Relaxed structures: Pnnm NiSb2(110) on Pnma MoO3(100)

1 cell of NiSb2(110) on 2 of MoO3(100), with [001] along [010]; the film is strained by −4.2% and −4.2% in the plane and +3.1% along its normal. The learned potential PET-MAD placed the film on the substrate, for up to three pairs of terminations. DFT then relaxed up to 6 Å on each side of the interface, with the rest of the substrate held and the rest of the film rigid, and the same atoms of each slab alone.

The interface (12 Mo, 6 Ni, 36 O and 12 Sb atoms), relaxed in r2SCAN+rVV10:
66
Lattice="3.6869 0 0 0 7.8029 0 0 0 46.08" pbc="T T F"
O 0.919 0.112 6.951
O 0.919 4.014 6.951
Mo 0.919 0.282 8.608
Mo 0.919 4.184 8.608
O 0.918 2.015 8.824
O 0.918 5.917 8.824
O 2.762 3.886 9.149
O 2.762 7.787 9.149
O 0.917 0.001 10.986
O 0.917 3.903 10.986
O 2.76 1.88 11.285
O 2.76 5.781 11.285
Mo 2.764 3.609 11.513
Mo 2.764 7.51 11.513
O 2.765 3.767 13.178
O 2.765 7.669 13.178
O 0.922 1.817 13.773
O 0.922 5.718 13.773
Mo 0.922 1.651 15.439
Mo 0.922 5.553 15.439
O 0.922 3.819 15.661
O 0.922 7.721 15.661
O 2.765 1.95 15.969
O 2.765 5.852 15.969
O 0.922 1.951 17.79
O 0.922 5.853 17.79
O 2.765 0.082 18.098
O 2.765 3.984 18.098
Mo 2.765 2.25 18.32
Mo 2.765 6.152 18.32
O 2.765 2.085 19.986
O 2.765 5.986 19.986
O 0.922 0.134 20.581
O 0.922 4.035 20.581
Mo 0.903 0.318 22.244
Mo 0.943 4.218 22.24
O 0.918 2.047 22.439
O 0.929 5.948 22.453
O 2.747 0.055 22.802
O 2.787 3.906 22.778
O 0.961 3.853 24.517
O 0.884 0.023 24.593
O 2.771 5.828 24.8
Mo 2.82 3.771 25.06
Mo 2.715 7.598 25.122
O 2.764 1.943 25.195
O 2.949 4.106 26.763
O 2.532 7.463 26.85
Sb 1.365 2.055 28.076
Ni 3.233 3.631 28.634
Ni 1.663 7.519 28.596
Sb 1.405 5.185 29.215
Sb 3.483 7.739 30.25
Sb 3.345 2.678 30.921
Sb 1.52 5.291 32.05
Ni 1.515 2.942 32.666
Ni 3.38 6.847 32.671
Sb 1.53 0.593 33.3
Sb 3.374 3.211 34.415
Sb 3.374 5.915 35.093
Sb 1.528 0.747 36.173
Ni 3.37 2.303 36.708
Ni 1.531 6.191 36.811
Sb 1.525 3.769 37.664
Sb 3.377 6.582 38.579
Sb 3.375 1.74 39.179

The strained slab of Pnnm NiSb2(110) alone (6 Ni and 12 Sb atoms), relaxed in r2SCAN+rVV10:
18
Lattice="3.6869 0 0 0 7.8029 0 0 0 25.6" pbc="T T F"
Sb 1.565 2.205 7.196
Ni 3.408 3.692 7.99
Ni 1.565 7.726 8.052
Sb 1.565 5.303 8.281
Sb 3.408 0.013 9.619
Sb 3.409 2.748 10.242
Sb 1.565 5.311 11.228
Ni 1.565 2.959 11.977
Ni 3.409 6.836 11.982
Sb 1.565 0.594 12.589
Sb 3.409 3.212 13.704
Sb 3.409 5.917 14.383
Sb 1.563 0.749 15.462
Ni 3.405 2.304 15.997
Ni 1.566 6.193 16.1
Sb 1.56 3.771 16.954
Sb 3.412 6.584 17.869
Sb 3.41 1.742 18.469

The interface (12 Mo, 6 Ni, 36 O and 12 Sb atoms), relaxed in r2SCAN+rVV10:
66
Lattice="3.6869 0 0 0 7.8029 0 0 0 46.08" pbc="T T F"
O 0.919 0.112 6.603
O 0.919 4.014 6.603
Mo 0.919 0.282 8.259
Mo 0.919 4.184 8.259
O 0.918 2.015 8.476
O 0.918 5.917 8.476
O 2.762 3.886 8.8
O 2.762 7.787 8.8
O 0.917 0.001 10.637
O 0.917 3.903 10.637
O 2.76 1.88 10.937
O 2.76 5.781 10.937
Mo 2.764 3.609 11.165
Mo 2.764 7.51 11.165
O 2.765 3.767 12.83
O 2.765 7.669 12.83
O 0.922 1.817 13.425
O 0.922 5.718 13.425
Mo 0.922 1.651 15.091
Mo 0.922 5.553 15.091
O 0.922 3.819 15.313
O 0.922 7.721 15.313
O 2.765 1.95 15.621
O 2.765 5.852 15.621
O 0.922 1.951 17.442
O 0.922 5.853 17.442
O 2.765 0.082 17.75
O 2.765 3.984 17.75
Mo 2.765 2.25 17.972
Mo 2.765 6.152 17.972
O 2.765 2.085 19.638
O 2.765 5.986 19.638
O 0.922 0.134 20.233
O 0.922 4.035 20.233
Mo 0.919 0.309 21.893
Mo 0.921 4.213 21.895
O 0.919 2.037 22.099
O 0.92 5.947 22.109
O 2.764 3.916 22.421
O 2.762 0.041 22.456
O 0.917 0.002 24.228
O 0.921 3.845 24.206
O 2.764 5.826 24.519
Mo 2.765 7.597 24.742
O 2.763 1.895 24.775
Mo 2.765 3.72 24.776
O 2.769 4.01 26.435
O 2.751 7.586 26.495
Sb 2.705 1.388 28.073
Sb 0.86 6.038 28.9
Ni 0.86 0.576 29.662
Ni 2.703 4.561 29.693
Sb 0.859 2.979 30.17
Sb 2.703 0.375 31.376
Sb 2.701 5.465 31.978
Sb 0.857 2.888 33.068
Ni 2.7 1.35 33.724
Ni 0.859 5.249 33.728
Sb 0.858 7.612 34.447
Sb 2.703 5.02 35.456
Sb 2.7 2.306 36.08
Sb 0.855 7.478 37.378
Ni 0.856 2.107 37.749
Ni 2.698 5.879 37.747
Sb 0.858 4.437 38.873
Sb 2.697 2.073 39.51

The strained slab of Pnnm NiSb2(110) alone (6 Ni and 12 Sb atoms), relaxed in r2SCAN+rVV10:
18
Lattice="3.6869 0 0 0 7.8029 0 0 0 25.6" pbc="T T F"
Sb 2.688 0.643 7.111
Sb 0.844 6.011 7.683
Ni 2.688 4.514 8.737
Ni 0.844 0.475 8.844
Sb 0.844 2.907 9.098
Sb 2.688 0.349 10.497
Sb 2.688 5.407 11.033
Sb 0.844 2.889 12.068
Ni 2.687 1.353 12.793
Ni 0.845 5.252 12.797
Sb 0.844 7.615 13.516
Sb 2.689 5.023 14.525
Sb 2.686 2.309 15.149
Sb 0.841 7.481 16.448
Ni 0.843 2.11 16.819
Ni 2.685 5.881 16.817
Sb 0.844 4.439 17.942
Sb 2.683 2.076 18.579

The interface (12 Mo, 6 Ni, 36 O and 12 Sb atoms), relaxed in r2SCAN+rVV10:
66
Lattice="3.6869 0 0 0 7.8029 0 0 0 46.08" pbc="T T F"
O 0.919 0.112 6.566
O 0.919 4.014 6.566
Mo 0.919 0.282 8.223
Mo 0.919 4.184 8.223
O 0.918 2.015 8.439
O 0.918 5.917 8.439
O 2.762 3.886 8.764
O 2.762 7.787 8.764
O 0.917 0.001 10.601
O 0.917 3.903 10.601
O 2.76 1.88 10.9
O 2.76 5.781 10.9
Mo 2.764 3.609 11.128
Mo 2.764 7.51 11.128
O 2.765 3.767 12.793
O 2.765 7.669 12.793
O 0.922 1.817 13.388
O 0.922 5.718 13.388
Mo 0.922 1.651 15.054
Mo 0.922 5.553 15.054
O 0.922 3.819 15.276
O 0.922 7.721 15.276
O 2.765 1.95 15.584
O 2.765 5.852 15.584
O 0.922 1.951 17.405
O 0.922 5.853 17.405
O 2.765 0.082 17.713
O 2.765 3.984 17.713
Mo 2.765 2.25 17.935
Mo 2.765 6.152 17.935
O 2.765 2.085 19.602
O 2.765 5.986 19.602
O 0.922 0.134 20.196
O 0.922 4.035 20.196
Mo 0.922 0.299 21.857
Mo 0.922 4.198 21.859
O 0.922 2.032 22.076
O 0.922 5.933 22.079
O 2.765 0.023 22.401
O 2.765 3.902 22.399
O 0.922 3.864 24.206
O 0.923 7.79 24.205
O 2.766 5.777 24.468
O 2.766 1.875 24.648
Mo 2.766 3.642 24.746
Mo 2.766 7.517 24.718
O 2.766 3.907 26.409
O 2.767 7.576 26.412
Sb 0.926 1.444 28.29
Sb 0.926 6.233 28.756
Sb 2.77 3.446 29.863
Ni 2.77 5.898 30.537
Ni 0.926 2 30.75
Sb 2.77 0.439 31.223
Sb 0.926 5.671 32.338
Sb 0.927 2.963 33.011
Sb 2.77 0.318 34.105
Ni 2.771 2.689 34.712
Ni 0.926 6.56 34.746
Sb 2.769 5.034 35.503
Sb 0.929 2.447 36.444
Sb 0.926 7.531 37.111
Sb 2.767 4.904 38.425
Ni 0.922 3.284 38.745
Ni 2.768 7.339 38.677
Sb 2.766 1.806 39.574

The strained slab of Pnnm NiSb2(110) alone (6 Ni and 12 Sb atoms), relaxed in r2SCAN+rVV10:
18
Lattice="3.6869 0 0 0 7.8029 0 0 0 25.6" pbc="T T F"
Sb 0.929 1.012 7.196
Sb 0.928 5.888 7.817
Sb 2.772 3.387 8.584
Ni 0.929 1.899 9.562
Ni 2.772 5.753 9.61
Sb 2.772 0.351 10.048
Sb 0.928 5.548 11.309
Sb 0.929 2.826 11.857
Sb 2.772 0.229 13.001
Ni 2.772 2.6 13.608
Ni 0.928 6.471 13.641
Sb 2.771 4.945 14.398
Sb 0.931 2.358 15.34
Sb 0.928 7.442 16.006
Sb 2.769 4.815 17.321
Ni 0.924 3.195 17.64
Ni 2.77 7.25 17.572
Sb 2.768 1.717 18.469
